Relaxed surfaces of CdAs2O6 (P-31m)

Miller indices refer to the conventional cell with roughly a = 4.8 Å, c = 4.9 Å. A slab's termination, or an adsorbate's site, needn't be the most stable one. Unless it was free, the lattice is the bulk crystal's, which may come from another functional.

A (10-11) slab with NH3 added as an adsorbate (As12Cd6H3NO36), relaxed in r2SCAN with the first 18 atoms held:
58
Lattice="2.4226 6.4537 0 -9.6905 0 0 0 0 22.8782" pbc="T T F"
O -5.787 0.102 5.962
O -0.942 0.102 5.963
O -6.778 2.58 5.967
O -1.932 2.58 5.967
As -7.168 1.086 6.629
As -2.322 1.086 6.629
O -5.722 5.915 6.615
O -0.877 5.915 6.615
Cd -5.033 3.668 6.992
Cd -0.186 3.668 6.992
O -8.8 1.637 7.266
O -3.954 1.638 7.266
As -9.67 0.01 7.461
As -4.824 0.01 7.46
O -7.87 4.771 7.881
O -3.024 4.771 7.881
O -6.316 0.938 8.167
O -1.47 0.938 8.167
O -5.771 3.751 9.139
O -0.928 3.771 9.143
O -6.625 6.318 9.189
O -1.787 6.324 9.195
As -7.279 4.667 9.625
As -2.442 4.674 9.634
O -8.198 3.111 9.942
O -3.347 3.103 9.939
Cd -7.267 1 10.175
Cd -2.434 0.999 10.192
O -3.943 5.339 10.43
O 0.91 5.35 10.428
As -4.849 3.769 10.748
As -0.009 3.793 10.743
O -5.491 2.112 11.176
O -0.648 2.136 11.167
O -6.36 4.685 11.232
O -1.521 4.692 11.252
O -3.378 1.024 12.231
O -8.202 1.078 12.197
O -4.259 3.663 12.483
O 0.574 3.683 12.492
As -4.865 1.987 12.91
As -0.017 1.97 12.881
O -0.868 0.348 13.026
O -5.752 0.384 13.115
Cd -7.122 4.79 13.36
Cd -2.152 4.81 13.454
As -7.366 0.948 13.741
As -2.48 0.921 13.752
O -1.526 2.489 13.77
O -6.388 2.563 13.772
O -8.754 1.917 14.393
O -3.905 1.878 14.414
O -5.378 5.926 14.437
O -0.344 5.93 14.53
H -3.986 5.061 15.413
N -3.106 4.542 15.46
H -3.324 3.557 15.58
H -2.531 4.875 16.222

A (10-11) slab with NH3 added as an adsorbate (As12Cd6H3NO36), relaxed in r2SCAN with the first 18 atoms held:
58
Lattice="2.4226 6.4537 0 -9.6905 0 0 0 0 22.8782" pbc="T T F"
O -5.787 0.102 5.962
O -0.942 0.102 5.963
O -6.778 2.58 5.967
O -1.932 2.58 5.967
As -7.168 1.086 6.629
As -2.322 1.086 6.629
O -5.722 5.915 6.615
O -0.877 5.915 6.615
Cd -5.033 3.668 6.992
Cd -0.186 3.668 6.992
O -8.8 1.637 7.266
O -3.954 1.638 7.266
As -9.67 0.01 7.461
As -4.824 0.01 7.46
O -7.87 4.771 7.881
O -3.024 4.771 7.881
O -6.316 0.938 8.167
O -1.47 0.938 8.167
O -0.91 3.746 9.146
O -5.765 3.755 9.117
O -6.628 6.32 9.189
O -1.766 6.313 9.186
As -7.275 4.664 9.62
As -2.42 4.665 9.614
O -3.335 3.099 9.92
O -8.184 3.096 9.959
Cd -7.302 0.978 10.243
Cd -2.424 0.992 10.205
O -3.92 5.341 10.417
O 0.919 5.333 10.446
As -4.836 3.775 10.713
As 0.004 3.766 10.76
O -5.492 2.118 11.144
O -0.647 2.12 11.212
O -6.339 4.698 11.201
O -1.505 4.691 11.227
O -3.419 1.067 12.237
O -8.234 1.062 12.317
O -4.237 3.677 12.446
O 0.569 3.685 12.522
As -4.932 2.024 12.887
As -0.014 1.975 12.951
O -0.943 0.377 13.15
O -5.773 0.38 13.172
Cd -7.117 4.802 13.308
Cd -2.251 4.807 13.327
O -6.432 2.625 13.649
As -2.564 0.959 13.768
O -1.573 2.557 13.79
As -7.373 0.898 13.928
O -3.971 1.961 14.422
O -5.457 5.789 14.381
O -8.782 1.911 14.496
O -0.57 5.953 14.493
H -5.48 1.311 15.615
N -6.477 1.118 15.771
H -6.912 1.901 16.245
H -6.624 0.259 16.289
